Relaxed point defects in Cu6TaNbS8 (P-4m2)

Each is one defect in a periodic cell, named by the atoms that it adds and removes. Nearby atoms may have rearranged, and its site needn't be the most stable one. Unless it was free, the lattice is the bulk crystal's, which may come from another functional.

S in place of one Nb atom (Cu18Nb2S25Ta3, charge -3, atomic moments summing to 1.6 μB), loosely relaxed in r2SCAN:
48
Lattice="0 -7.7628 -5.4895 7.7628 0 -5.4895 7.7628 -7.7628 5.4895" pbc="T T T"
S 5.366 -7.79 -8.726
Cu 9.461 -9.58 -8.264
Ta 11.614 -11.558 -8.201
Cu 6.004 -5.821 -7.785
S 7.859 -9.753 -6.73
S 7.907 -5.827 -6.715
Cu 7.86 -7.794 -5.642
Cu 11.837 -11.592 -5.453
Cu 0.315 -7.722 -5.424
Cu 3.892 -3.788 -5.421
S 5.732 -11.628 -4.062
S 9.896 -11.634 -4.111
S 1.987 -7.77 -4.053
S 5.927 -7.766 -4.096
S 9.736 -7.744 -4.089
S 13.65 -11.733 -3.964
S 2.014 -3.907 -4.046
S 9.728 -3.857 -4.021
S 5.774 -3.834 -3.964
Cu 9.788 -13.57 -2.805
Cu 9.796 -9.678 -2.783
Nb 7.824 -7.764 -2.798
Ta 11.731 -11.665 -2.699
Cu 5.851 -9.671 -2.723
Cu 13.688 -9.726 -2.731
Cu 1.779 -5.969 -2.736
Cu 5.846 -5.849 -2.74
Cu 9.749 -5.814 -2.744
Ta 3.866 -3.933 -2.679
Cu 5.967 -2.037 -2.354
S 7.879 -13.566 -1.508
S 3.951 -9.714 -1.359
S 7.841 -9.659 -1.439
S 11.696 -9.742 -1.429
S 7.797 -5.889 -1.421
S 3.901 -5.839 -1.398
S 11.68 -5.691 -1.407
S 11.617 -13.441 -1.265
S 3.811 -2.121 -1.279
Cu 7.804 -7.775 -0.024
Cu 3.814 -4.007 0.059
S 13.636 -7.66 0.327
S 5.914 -7.774 1.411
S 9.715 -7.759 1.361
Cu 9.747 -9.704 2.704
Nb 7.833 -7.742 2.732
Cu 5.861 -5.789 2.736
S 7.887 -9.643 4.034

S in place of one Nb atom (Cu18Nb2S25Ta3, charge -5), loosely relaxed in r2SCAN:
48
Lattice="0 -7.7628 -5.4895 7.7628 0 -5.4895 7.7628 -7.7628 5.4895" pbc="T T T"
Cu 7.865 -7.658 -9.766
Cu 6.515 -5.817 -8.543
Cu 9.28 -9.229 -8.133
Cu 6.623 -9.077 -8.068
S 7.94 -5.225 -6.903
S 7.887 -10.302 -6.779
S 11.652 -9.834 -6.825
Cu 8.256 -8.392 -5.827
Cu 11.718 -11.73 -5.551
S 7.014 -6.587 -5.537
S 13.595 -11.667 -4.222
S 9.894 -7.87 -4.158
S 2.241 -7.814 -4.168
S 9.864 -11.693 -4.15
S 9.679 -3.935 -4.131
S 13.481 -15.445 -4.018
S 5.6 -3.982 -4.046
S 5.458 -7.894 -3.773
Nb 7.706 -7.788 -3.147
Cu 13.59 -9.709 -2.967
Cu 9.726 -5.917 -2.916
Cu 9.658 -13.57 -2.826
Ta 11.756 -11.79 -2.809
Cu 9.817 -9.726 -2.843
Ta 3.728 -3.942 -2.782
Ta 11.51 -3.836 -2.783
Cu 5.813 -9.773 -2.607
Cu 1.659 -6.363 -2.602
Cu 5.662 -5.918 -2.624
S 7.676 -13.549 -1.638
S 7.861 -9.677 -1.599
S 7.756 -5.979 -1.637
S 11.725 -9.869 -1.514
S 11.627 -5.797 -1.533
S 3.737 -2.052 -1.506
S 11.511 -13.571 -1.424
S 3.758 -5.759 -1.353
Cu 7.782 -7.81 -0.244
Cu 11.58 -11.719 -0.05
Cu 3.725 -3.849 -0.045
S 5.843 -7.755 1.201
S 9.693 -11.595 1.275
S 9.61 -7.743 1.265
S 5.622 -3.83 1.348
Cu 9.631 -9.685 2.598
Nb 7.705 -7.712 2.606
Cu 5.752 -5.79 2.552
S 7.7 -9.593 3.874

S in place of one Nb atom (Cu18Nb2S25Ta3, charge -7), loosely relaxed in r2SCAN:
48
Lattice="0 -7.7628 -5.4895 7.7628 0 -5.4895 7.7628 -7.7628 5.4895" pbc="T T T"
Cu 7.262 -7.79 -10.062
Cu 8.821 -9.311 -8.377
Cu 8.725 -6.714 -8.163
Cu 6.138 -6.517 -7.57
S 4.009 -5.745 -6.837
S 7.927 -10.154 -6.549
S 7.862 -5.812 -6.399
Cu 7.738 -8.013 -6.101
Cu 11.818 -11.4 -5.49
Cu 4.021 -3.891 -5.465
S 1.718 -7.815 -4.385
S 13.697 -11.602 -4.186
S 9.998 -11.576 -4.07
S 5.732 -11.541 -4.058
S 5.922 -7.795 -4.055
S 2.163 -3.79 -4.119
S 9.755 -3.811 -4.1
S 5.848 -3.923 -3.982
S 9.976 -7.733 -3.934
S 5.341 -0.227 -3.465
Cu 13.894 -9.738 -2.877
Nb 7.92 -7.755 -2.882
Cu 9.838 -13.536 -2.767
Ta 11.895 -11.715 -2.755
Cu 9.732 -5.715 -2.775
Ta 3.825 -11.406 -2.741
Cu 9.903 -9.685 -2.686
Cu 5.945 -9.643 -2.682
Cu 5.874 -5.895 -2.733
Ta 3.942 -3.897 -2.7
Cu 6.138 -1.943 -2.305
S 8.048 -13.037 -1.521
S 7.822 -5.909 -1.464
S 0.182 -2.215 -1.488
S 11.821 -9.858 -1.438
S 4.044 -9.566 -1.381
S 7.912 -9.572 -1.421
S 3.959 -5.8 -1.404
S 11.555 -5.465 -1.409
S 3.895 -2.104 -1.292
S 13.627 -7.469 -0.719
Cu 7.78 -7.722 -0.034
Cu 3.854 -3.979 0.032
S 9.542 -7.691 1.548
S 6.118 -7.651 1.563
Cu 9.771 -9.648 2.702
Cu 5.994 -5.595 2.802
Nb 7.767 -7.631 3.489

S in place of one Nb atom (Cu18Nb2S25Ta3, charge +2, atomic moments summing to 0.8 μB), loosely relaxed in r2SCAN:
48
Lattice="0 -7.7628 -5.4895 7.7628 0 -5.4895 7.7628 -7.7628 5.4895" pbc="T T T"
Cu 7.753 -7.711 -10.79
Cu 9.594 -9.566 -8.152
S 7.776 -6.134 -7.535
S 7.747 -9.503 -6.974
S 11.623 -9.775 -6.911
Cu 7.752 -7.638 -5.776
S 7.745 -5.4 -5.725
Cu 11.603 -11.687 -5.501
Cu 3.941 -3.942 -5.512
S 9.746 -11.728 -4.083
S 13.505 -11.719 -4.138
S 1.836 -7.918 -4.137
S 5.837 -7.82 -4.13
S 9.662 -7.834 -4.127
S 2.033 -3.957 -4.136
S 5.95 -0.185 -4.105
S 5.755 -3.84 -4.03
S 9.752 -3.832 -4.036
Cu 13.479 -13.809 -3.038
Cu 2.072 -6.046 -3.018
Ta 11.642 -11.705 -2.767
Cu 9.69 -9.763 -2.772
Cu 13.592 -9.767 -2.787
Cu 5.811 -9.741 -2.783
Nb 7.75 -7.813 -2.82
Cu 5.81 -5.855 -2.788
Cu 9.695 -5.865 -2.791
Cu 9.7 -13.664 -2.738
Ta 3.862 -3.895 -2.737
Ta 11.636 -3.903 -2.738
Cu 5.905 -1.844 -2.658
S 11.7 -13.599 -1.451
S 7.748 -9.68 -1.453
S 7.748 -5.935 -1.462
S 3.843 -5.809 -1.454
S 7.75 -13.713 -1.378
S 11.638 -9.825 -1.443
S 11.616 -5.8 -1.428
S 3.852 -2.024 -1.4
Cu 7.749 -7.803 -0.039
Cu 3.832 -3.914 0.001
S 5.871 -7.817 1.39
S 9.63 -7.822 1.388
S 5.736 -3.947 1.402
Cu 9.682 -9.756 2.713
Nb 7.751 -7.833 2.747
Cu 5.796 -5.887 2.736
S 7.76 -9.74 4.037

S in place of one Nb atom (Cu18Nb2S25Ta3, charge -2, atomic moments summing to 0.8 μB), loosely relaxed in r2SCAN:
48
Lattice="0 -7.7628 -5.4895 7.7628 0 -5.4895 7.7628 -7.7628 5.4895" pbc="T T T"
S 5.381 -7.787 -8.696
Cu 9.48 -9.604 -8.284
Cu 5.998 -5.807 -7.783
S 7.874 -9.702 -6.764
S 7.906 -5.894 -6.769
Cu 7.864 -7.792 -5.639
Cu 11.816 -11.603 -5.457
Cu 0.294 -7.732 -5.409
Cu 3.91 -3.782 -5.426
S 5.745 -11.628 -4.065
S 9.879 -11.635 -4.11
S 5.93 -7.757 -4.09
S 9.731 -7.746 -4.077
S 2.025 -3.917 -4.055
S 13.635 -11.732 -3.966
S 1.963 -7.77 -4.045
S 9.738 -3.855 -4.027
S 5.789 -3.817 -3.966
Cu 9.777 -13.568 -2.791
Cu 9.774 -9.686 -2.776
Nb 7.822 -7.76 -2.782
Cu 1.786 -5.953 -2.756
Ta 11.715 -11.655 -2.707
Ta 3.866 -11.568 -2.715
Cu 5.853 -9.671 -2.725
Cu 13.681 -9.727 -2.727
Cu 5.853 -5.836 -2.735
Cu 9.75 -5.813 -2.735
Ta 3.876 -3.924 -2.684
Cu 5.985 -2.03 -2.347
S 7.866 -13.574 -1.497
S 3.943 -9.722 -1.368
S 7.829 -9.655 -1.429
S 11.685 -9.737 -1.43
S 7.8 -5.881 -1.413
S 3.901 -5.827 -1.405
S 11.687 -5.701 -1.409
S 11.625 -13.441 -1.275
S 3.816 -2.106 -1.288
Cu 7.805 -7.771 -0.016
Cu 3.833 -3.989 0.054
S 13.627 -7.693 0.37
S 5.917 -7.778 1.414
S 9.711 -7.759 1.37
Cu 9.746 -9.708 2.7
Nb 7.83 -7.748 2.736
Cu 5.866 -5.795 2.728
S 7.882 -9.656 4.034

S in place of one Nb atom (Cu18Nb2S25Ta3, charge -4, atomic moments summing to 0.9 μB), loosely relaxed in r2SCAN:
48
Lattice="0 -7.7628 -5.4895 7.7628 0 -5.4895 7.7628 -7.7628 5.4895" pbc="T T T"
Cu 7.784 -7.777 -9.506
Cu 6.378 -5.82 -8.479
Cu 9.2 -9.597 -8.218
S 7.919 -5.319 -6.912
S 7.662 -10.257 -6.782
S 11.676 -9.863 -6.79
Cu 8.393 -8.473 -5.812
Cu 11.733 -11.774 -5.551
S 7.008 -6.702 -5.595
S 13.606 -11.681 -4.207
S 9.895 -7.831 -4.195
S 13.403 -15.417 -4.055
S 9.871 -11.665 -4.15
S 5.674 -4.012 -4.112
S 9.665 -3.821 -4.124
S 2.158 -7.936 -4.038
S 5.445 -7.891 -3.758
Nb 7.697 -7.772 -3.145
Cu 9.703 -5.862 -2.97
Cu 9.845 -9.676 -2.854
Cu 13.646 -9.723 -2.941
Cu 9.662 -13.553 -2.833
Ta 11.755 -11.75 -2.808
Ta 3.834 -3.863 -2.8
Ta 11.53 -3.823 -2.787
Cu 5.823 -9.765 -2.594
Cu 1.76 -6.306 -2.606
Cu 5.671 -5.911 -2.647
Cu 6.183 -1.408 -2.538
S 7.679 -13.543 -1.654
S 7.772 -5.961 -1.658
S 7.886 -9.651 -1.615
S 11.619 -5.801 -1.583
S 11.752 -9.828 -1.518
S 3.876 -1.938 -1.536
S 11.524 -13.539 -1.428
S 3.769 -5.679 -1.371
Cu 7.808 -7.794 -0.25
Cu 11.607 -11.693 -0.056
Cu 3.734 -3.741 -0.057
S 5.882 -7.775 1.201
S 9.755 -11.592 1.317
S 9.632 -7.717 1.253
S 5.627 -3.808 1.34
Cu 5.768 -5.793 2.512
Cu 9.703 -9.641 2.586
Nb 7.737 -7.713 2.611
S 7.773 -9.6 3.876

S in place of one Nb atom (Cu18Nb2S25Ta3, charge -6, atomic moments summing to 0.8 μB), loosely relaxed in r2SCAN:
48
Lattice="0 -7.7628 -5.4895 7.7628 0 -5.4895 7.7628 -7.7628 5.4895" pbc="T T T"
Cu 7.363 -7.855 -10.046
Cu 8.885 -9.297 -8.341
Cu 8.769 -6.678 -8.18
Cu 6.105 -6.564 -7.729
S 4.003 -5.783 -6.885
S 7.894 -10.104 -6.555
S 7.764 -5.773 -6.507
Cu 7.729 -7.955 -6.103
Cu 11.811 -11.395 -5.496
Cu 4.014 -3.939 -5.465
S 1.807 -7.819 -4.35
S 13.686 -11.591 -4.185
S 9.988 -11.571 -4.073
S 2.151 -3.8 -4.107
S 9.745 -3.825 -4.114
S 5.732 -11.55 -4.037
S 5.983 -7.802 -4.033
S 5.849 -3.943 -3.997
S 9.898 -7.734 -3.939
S 5.359 -0.301 -3.648
Cu 9.826 -13.539 -2.795
Ta 11.885 -11.715 -2.763
Cu 13.842 -9.729 -2.838
Nb 7.91 -7.76 -2.783
Cu 9.71 -5.715 -2.769
Ta 3.809 -11.404 -2.742
Cu 5.949 -9.663 -2.65
Cu 9.904 -9.685 -2.668
Cu 5.887 -5.883 -2.717
Ta 3.948 -3.894 -2.708
Cu 6.128 -1.93 -2.355
S 8.055 -13.069 -1.533
S 11.828 -9.871 -1.412
S 4.024 -9.561 -1.385
S 7.922 -9.6 -1.367
S 7.816 -5.891 -1.405
S 3.968 -5.781 -1.395
S 11.543 -5.472 -1.41
S 0.141 -2.16 -1.449
S 3.917 -2.077 -1.313
S 13.66 -7.363 -0.624
Cu 7.788 -7.723 0.038
Cu 3.873 -3.958 0.03
S 9.588 -7.718 1.544
S 6.086 -7.651 1.597
Cu 9.731 -9.673 2.734
Cu 5.998 -5.609 2.837
Nb 7.795 -7.631 3.389

Cu in place of one S atom (Cu19Nb3S23Ta3, charge +1), relaxed in r2SCAN:
48
Lattice="0 -7.7628 -5.4895 7.7628 0 -5.4895 7.7628 -7.7628 5.4895" pbc="T T T"
S 5.897 -7.748 -9.546
Nb 7.782 -7.751 -8.23
Cu 5.834 -5.812 -8.228
Cu 9.684 -9.828 -8.12
S 7.762 -9.62 -6.892
S 7.748 -5.882 -6.889
Cu 11.665 -11.683 -5.496
Cu 7.768 -7.749 -5.488
Cu 3.914 -3.873 -5.483
Cu 2.083 -7.755 -4.186
S 9.781 -11.643 -4.083
S 13.537 -11.643 -4.073
S 5.858 -7.759 -4.096
S 9.664 -7.758 -4.092
S 2.027 -3.884 -4.061
S 5.8 -3.869 -4.08
S 9.779 -3.866 -4.077
Cu 9.733 -13.603 -2.781
Cu 5.848 -9.715 -2.764
Cu 9.721 -9.687 -2.75
Nb 7.767 -7.762 -2.754
Cu 5.847 -5.815 -2.761
Ta 11.654 -11.637 -2.739
Cu 13.607 -9.689 -2.743
Cu 9.717 -5.827 -2.744
Ta 3.922 -3.86 -2.743
Cu 1.98 -1.925 -2.742
Cu 5.858 -1.923 -2.748
Cu 1.92 -5.705 -2.628
S 7.788 -13.647 -1.427
S 11.656 -13.531 -1.401
S 3.896 -9.784 -1.419
S 11.657 -9.754 -1.407
S 7.78 -9.66 -1.425
S 7.773 -5.873 -1.413
S 11.677 -5.79 -1.428
S 3.892 -5.746 -1.414
S 3.918 -1.971 -1.406
Cu 15.4 -7.754 -0.066
Cu 7.793 -7.777 -0.024
Cu 3.91 -3.852 -0.001
S 5.902 -7.784 1.379
S 9.696 -7.782 1.373
S 5.796 -3.902 1.395
Nb 7.802 -7.773 2.708
Cu 5.852 -5.864 2.715
Ta 3.922 -3.905 2.733
S 7.796 -9.644 4.095

Cu in place of one S atom (Cu19Nb3S23Ta3, charge -1), relaxed in r2SCAN:
48
Lattice="0 -7.7628 -5.4895 7.7628 0 -5.4895 7.7628 -7.7628 5.4895" pbc="T T T"
S 5.922 -7.844 -9.549
Cu 9.677 -9.793 -8.178
Nb 7.852 -7.878 -8.233
Cu 5.894 -5.894 -8.247
S 11.637 -9.805 -6.9
S 7.803 -5.964 -6.892
S 7.738 -9.803 -6.786
Cu 11.748 -11.671 -5.485
Cu 7.699 -7.869 -5.497
Cu 3.951 -3.862 -5.496
Cu 2.151 -7.925 -4.16
S 13.612 -11.676 -4.068
S 9.848 -11.624 -4.093
S 9.64 -7.795 -4.099
S 5.848 -7.774 -4.05
S 5.751 -3.91 -4.019
S 9.748 -3.93 -4.046
Cu 1.425 -5.701 -3.455
Cu 9.746 -13.538 -2.767
Ta 11.724 -11.648 -2.745
Cu 5.824 -9.719 -2.724
Cu 9.756 -9.69 -2.738
Cu 13.7 -9.723 -2.729
Nb 7.764 -7.779 -2.738
Cu 9.721 -5.878 -2.747
Cu 5.814 -5.835 -2.674
Ta 3.821 -3.915 -2.748
Ta 11.643 -3.921 -2.74
Cu 5.833 -1.981 -2.636
S 7.772 -13.43 -1.531
S 11.696 -13.528 -1.415
S 11.714 -9.758 -1.421
S 7.8 -9.669 -1.398
S 7.788 -5.895 -1.389
S 3.843 -5.783 -1.438
S 11.691 -5.804 -1.408
S 3.853 -2.041 -1.384
Cu 7.808 -7.779 0.04
Cu 3.844 -3.945 -0.005
Cu 7.922 -14.71 0.265
S 9.781 -11.467 1.286
S 5.933 -7.792 1.428
S 9.678 -7.718 1.439
S 5.74 -3.882 1.383
Cu 9.722 -9.648 2.747
Cu 5.842 -5.819 2.67
Nb 7.799 -7.713 2.825
S 7.836 -9.627 4.092

Cu in place of one S atom (Cu19Nb3S23Ta3, charge -3), loosely relaxed in r2SCAN:
48
Lattice="0 -7.7628 -5.4895 7.7628 0 -5.4895 7.7628 -7.7628 5.4895" pbc="T T T"
S 5.846 -7.738 -9.55
Nb 7.964 -7.735 -8.367
Cu 9.733 -9.701 -8.268
Cu 5.827 -5.902 -8.134
S 11.618 -9.788 -6.881
S 7.76 -9.65 -6.867
S 7.756 -5.852 -6.864
Cu 11.709 -11.664 -5.476
Cu 0.114 -7.761 -5.518
Cu 7.644 -7.75 -5.544
Cu 3.907 -3.865 -5.462
Cu 2.206 -7.817 -4.285
S 9.793 -11.656 -4.08
S 5.769 -11.638 -4.065
S 9.614 -7.789 -4.125
S 5.798 -7.749 -4.07
S 9.769 -3.898 -4.056
S 5.795 -3.838 -4.071
S 13.549 -11.711 -4.044
S 2.047 -3.857 -4.045
Cu 9.724 -9.69 -2.75
Cu 13.6 -9.729 -2.794
Nb 7.733 -7.777 -2.774
Cu 9.746 -5.887 -2.78
Cu 2.059 -5.847 -2.839
Cu 5.845 -5.779 -2.756
Cu 9.697 -13.592 -2.736
Ta 11.664 -11.681 -2.723
Cu 5.786 -9.695 -2.715
Ta 11.641 -3.911 -2.721
Ta 3.931 -3.786 -2.706
Cu 1.946 -1.912 -2.716
Cu 5.846 -1.816 -2.666
S 7.782 -13.664 -1.396
S 11.619 -13.535 -1.352
S 11.662 -9.771 -1.42
S 7.773 -9.681 -1.424
S 7.791 -5.872 -1.439
S 11.689 -5.815 -1.397
S 3.902 -5.715 -1.43
S 3.856 -1.924 -1.329
Cu 7.795 -7.768 -0.035
Cu 3.884 -3.86 0.022
S 5.839 -7.784 1.341
S 9.675 -7.763 1.389
Nb 7.737 -7.765 2.706
Cu 5.855 -5.824 2.713
S 7.769 -9.626 4.091

Cu in place of one S atom (Cu19Nb3S23Ta3, charge -2, atomic moments summing to 0.7 μB), loosely relaxed in r2SCAN:
48
Lattice="0 -7.7628 -5.4895 7.7628 0 -5.4895 7.7628 -7.7628 5.4895" pbc="T T T"
Nb 7.885 -7.782 -8.384
Cu 9.794 -9.633 -8.158
Cu 5.811 -5.922 -8.18
S 7.749 -9.672 -6.888
S 7.764 -5.894 -6.909
Cu 11.724 -11.672 -5.471
Cu 7.719 -7.782 -5.543
Cu 3.877 -3.889 -5.451
Cu 2.152 -7.79 -4.278
S 9.807 -11.653 -4.089
S 5.779 -11.627 -4.068
S 5.851 -7.751 -4.08
S 9.657 -7.766 -4.125
S 5.762 -3.843 -4.054
S 5.783 -0.012 -4.083
S 13.557 -11.708 -4.036
S 2.016 -3.905 -4.029
S 9.783 -3.823 -4.041
Cu 9.708 -13.605 -2.772
Cu 9.75 -9.685 -2.769
Cu 13.61 -9.727 -2.773
Nb 7.773 -7.758 -2.784
Cu 5.849 -5.792 -2.758
Cu 9.721 -5.825 -2.791
Ta 11.668 -11.681 -2.721
Ta 3.9 -11.64 -2.718
Cu 5.846 -9.691 -2.724
Cu 2.042 -5.877 -2.708
Ta 3.898 -3.834 -2.698
Cu 5.793 -1.834 -2.653
S 7.781 -13.652 -1.428
S 11.622 -13.546 -1.368
S 3.928 -9.773 -1.369
S 11.669 -9.78 -1.412
S 7.808 -9.659 -1.44
S 7.79 -5.866 -1.439
S 11.666 -5.79 -1.423
S 3.936 -5.728 -1.381
S 3.831 -1.95 -1.352
Cu 7.771 -7.767 -0.051
Cu 7.819 -15.479 -0.042
Cu 3.885 -3.844 0.031
S 5.84 -7.775 1.345
S 9.66 -7.783 1.365
Nb 7.738 -7.763 2.691
Cu 5.843 -5.823 2.708
Cu 9.683 -9.697 2.753
S 7.767 -9.605 4.1

Cu in place of one Ta atom (Cu19Nb3S24Ta2, charge -4), relaxed in r2SCAN:
48
Lattice="0 -7.7628 -5.4895 7.7628 0 -5.4895 7.7628 -7.7628 5.4895" pbc="T T T"
S 5.864 -7.793 -9.567
Cu 9.672 -9.741 -8.269
Nb 7.758 -7.774 -8.232
Cu 5.79 -5.857 -8.214
S 7.744 -9.68 -6.91
S 7.752 -5.89 -6.897
Cu 11.662 -11.63 -5.486
Cu 7.707 -7.792 -5.495
Cu 7.755 -0.069 -5.484
Cu 3.864 -3.87 -5.322
S 5.866 -3.891 -4.168
S 9.771 -11.618 -4.062
S 1.884 -7.775 -4.073
S 5.831 -7.749 -4.102
S 9.602 -7.707 -4.083
S 9.771 -3.897 -4.109
S 13.506 -11.647 -4.026
Cu 9.742 -13.618 -2.777
Cu 5.84 -9.708 -2.799
Ta 11.627 -11.621 -2.665
Cu 13.569 -9.673 -2.704
Cu 9.706 -9.613 -2.741
Nb 7.686 -7.679 -2.745
Cu 9.662 -5.775 -2.715
Cu 2.017 -5.745 -2.736
Cu 5.705 -5.705 -2.743
Cu 3.869 -3.911 -2.737
Cu 2.071 -2.074 -2.74
Cu 5.708 -2.066 -2.74
S 3.877 -9.784 -1.461
S 7.805 -13.689 -1.407
S 11.633 -13.524 -1.395
S 11.624 -9.717 -1.381
S 7.758 -9.604 -1.42
S 7.747 -5.813 -1.377
S 11.668 -5.756 -1.429
S 3.877 -5.899 -1.327
S 3.883 -1.892 -1.312
Cu 3.9 -3.899 -0.171
Cu 7.835 -7.702 0
S 9.632 -11.654 1.334
S 5.925 -7.762 1.406
S 9.713 -7.787 1.388
S 5.802 -3.898 1.38
Nb 7.841 -7.836 2.744
Cu 5.9 -5.817 2.732
Ta 3.901 -3.896 2.67
S 7.773 -9.699 4.085

Cu in place of one Ta atom (Cu19Nb3S24Ta2, charge -3, atomic moments summing to 0.8 μB), loosely relaxed in r2SCAN:
48
Lattice="0 -7.7628 -5.4895 7.7628 0 -5.4895 7.7628 -7.7628 5.4895" pbc="T T T"
S 5.867 -7.775 -9.565
Cu 9.684 -9.731 -8.26
Nb 7.765 -7.766 -8.232
Cu 5.803 -5.844 -8.2
S 7.754 -9.671 -6.905
S 7.769 -5.884 -6.898
Cu 11.658 -11.625 -5.479
Cu 7.711 -7.781 -5.49
Cu 7.753 -0.062 -5.488
Cu 3.881 -3.891 -5.371
S 5.865 -3.878 -4.152
S 9.771 -11.625 -4.059
S 1.892 -7.775 -4.083
S 5.83 -7.741 -4.094
S 9.609 -7.722 -4.074
S 9.77 -3.901 -4.089
S 13.507 -11.645 -4.028
Cu 9.736 -13.613 -2.769
Cu 5.836 -9.704 -2.791
Cu 2.02 -5.78 -2.771
Cu 5.725 -5.748 -2.768
Cu 3.895 -3.923 -2.773
Cu 2.028 -2.02 -2.754
Cu 5.756 -2.027 -2.757
Ta 11.631 -11.626 -2.676
Cu 13.563 -9.669 -2.713
Cu 9.706 -9.641 -2.734
Nb 7.699 -7.705 -2.742
Cu 9.667 -5.791 -2.703
S 7.799 -13.673 -1.4
S 11.634 -13.519 -1.383
S 3.88 -9.772 -1.447
S 11.624 -9.73 -1.384
S 7.755 -9.623 -1.416
S 7.732 -5.835 -1.384
S 11.663 -5.751 -1.414
S 3.876 -2.017 -1.409
S 3.875 -5.837 -1.345
Cu 3.895 -3.899 -0.112
Cu 7.803 -7.725 0.001
S 9.685 -11.629 1.372
S 5.9 -7.751 1.411
S 9.686 -7.78 1.388
S 5.785 -3.896 1.394
Nb 7.811 -7.808 2.745
Cu 5.881 -5.81 2.748
Ta 3.894 -3.89 2.7
S 7.767 -9.686 4.074

Cu in place of one Nb atom (Cu19Nb2S24Ta3, charge -4), relaxed in r2SCAN:
48
Lattice="0 -7.7628 -5.4895 7.7628 0 -5.4895 7.7628 -7.7628 5.4895" pbc="T T T"
Cu 7.755 -7.746 -10.827
Ta 11.568 -11.56 -8.236
Cu 9.571 -9.582 -8.226
Cu 7.746 -7.779 -8.231
Cu 5.952 -5.955 -8.229
S 11.623 -9.7 -6.885
S 7.757 -9.774 -6.805
S 7.765 -5.762 -6.804
Cu 7.772 -7.767 -5.648
Cu 11.717 -11.571 -5.488
Cu 3.871 -3.952 -5.482
S 1.99 -7.774 -4.166
S 13.582 -11.666 -4.091
S 5.71 -11.595 -4.075
S 9.817 -11.647 -4.077
S 5.879 -7.769 -4.106
S 9.693 -7.778 -4.115
S 1.993 -3.903 -4.069
S 5.753 -3.884 -4.066
S 9.722 -3.87 -4.1
Cu 9.767 -9.694 -2.756
Cu 13.619 -9.725 -2.772
Nb 7.785 -7.773 -2.815
Cu 5.811 -5.85 -2.777
Cu 9.717 -5.83 -2.806
Cu 9.68 -13.559 -2.692
Ta 11.719 -11.714 -2.743
Cu 5.796 -9.654 -2.717
Cu 1.821 -5.951 -2.742
Ta 3.875 -3.889 -2.742
Cu 1.902 -1.959 -2.727
Cu 5.914 -1.849 -2.734
S 7.767 -5.882 -1.452
S 7.738 -13.582 -1.375
S 11.654 -13.571 -1.408
S 11.677 -9.819 -1.408
S 7.786 -9.644 -1.416
S 3.872 -5.781 -1.426
S 11.633 -5.703 -1.421
S 3.867 -2.016 -1.417
Cu 7.783 -7.741 0.006
Cu 3.826 -3.905 -0.008
S 13.521 -7.769 1.329
S 5.876 -7.739 1.42
S 9.638 -7.755 1.459
Nb 7.743 -7.736 2.825
Cu 5.824 -5.746 2.75
S 7.749 -9.654 4.096

Cu in place of one Nb atom (Cu19Nb2S24Ta3, charge -3, atomic moments summing to 0.8 μB), relaxed in r2SCAN:
48
Lattice="0 -7.7628 -5.4895 7.7628 0 -5.4895 7.7628 -7.7628 5.4895" pbc="T T T"
Cu 7.76 -7.765 -10.871
Cu 7.773 -7.798 -8.264
Ta 11.581 -11.582 -8.232
Cu 9.6 -9.62 -8.246
Cu 5.911 -5.904 -8.244
S 11.619 -9.724 -6.883
S 7.755 -5.896 -6.892
S 7.755 -9.71 -6.832
Cu 7.773 -7.778 -5.589
Cu 11.685 -11.601 -5.487
Cu 3.869 -3.942 -5.485
S 1.982 -7.763 -4.155
S 13.563 -15.508 -4.123
S 13.555 -11.656 -4.09
S 5.714 -11.607 -4.069
S 9.793 -11.631 -4.068
S 5.878 -7.777 -4.09
S 9.678 -7.775 -4.103
S 1.993 -3.888 -4.065
S 5.762 -3.887 -4.079
S 9.721 -3.853 -4.085
Cu 13.619 -9.717 -2.764
Nb 7.777 -7.767 -2.785
Cu 1.861 -5.918 -2.758
Cu 5.817 -5.847 -2.773
Cu 9.709 -5.825 -2.797
Cu 5.913 -1.885 -2.771
Cu 9.674 -13.553 -2.704
Ta 11.691 -11.686 -2.742
Cu 5.801 -9.669 -2.705
Cu 9.754 -9.68 -2.735
Ta 3.883 -3.882 -2.744
Cu 1.916 -1.946 -2.712
S 7.74 -13.594 -1.375
S 11.65 -13.554 -1.422
S 11.677 -9.801 -1.402
S 7.784 -9.641 -1.402
S 7.766 -5.872 -1.438
S 3.875 -5.775 -1.426
S 11.63 -5.724 -1.422
S 3.886 -2.009 -1.416
Cu 7.778 -7.738 0.012
Cu 3.827 -3.896 -0.003
S 5.876 -7.741 1.421
S 9.639 -7.753 1.455
Nb 7.748 -7.739 2.812
Cu 5.827 -5.768 2.755
S 7.753 -9.644 4.112

Ta in place of one S atom (Cu18Nb3S23Ta4, charge +1), loosely relaxed in r2SCAN:
48
Lattice="0 -7.7628 -5.4895 7.7628 0 -5.4895 7.7628 -7.7628 5.4895" pbc="T T T"
S 6.076 -7.757 -9.642
Cu 9.984 -9.385 -8.355
Nb 7.975 -7.644 -8.278
Cu 5.732 -5.99 -8.193
S 7.918 -9.628 -7.01
S 11.712 -9.853 -6.843
S 7.523 -5.892 -6.729
Cu 7.66 -7.881 -5.522
Cu 3.863 -4.011 -5.466
Cu 11.669 -11.761 -5.447
Cu 0.547 -7.385 -5.386
S 9.765 -11.651 -4.085
S 5.712 -7.909 -4.142
S 9.555 -7.785 -4.081
S 5.762 -3.905 -4.124
S 1.99 -3.845 -4.068
S 13.508 -11.761 -3.999
S 9.718 -3.758 -4.046
Ta 2.781 -7.112 -3.903
Cu 5.73 -5.911 -2.937
Cu 9.621 -13.6 -2.832
Nb 7.657 -7.838 -2.769
Cu 9.558 -5.827 -2.753
Ta 3.908 -3.887 -2.758
Cu 5.972 -1.915 -2.838
Ta 11.607 -11.73 -2.703
Cu 5.818 -9.85 -2.745
Cu 9.69 -9.708 -2.727
Ta 11.584 -3.957 -2.704
Cu 1.965 -1.899 -2.719
Cu 13.621 -9.812 -2.647
Cu 1.554 -5.303 -2.402
S 3.714 -6.041 -1.781
S 7.72 -13.585 -1.49
S 7.589 -5.932 -1.461
S 3.978 -1.948 -1.511
S 11.521 -13.668 -1.374
S 11.624 -9.853 -1.372
S 7.737 -9.709 -1.412
S 11.535 -5.859 -1.409
S 0.094 -1.841 -1.325
Cu 7.662 -7.83 -0.004
Cu 3.801 -3.455 0.118
S 5.807 -7.893 1.447
S 9.582 -7.784 1.359
S 5.677 -3.984 1.391
Cu 5.708 -5.94 2.727
Nb 7.719 -7.787 2.761
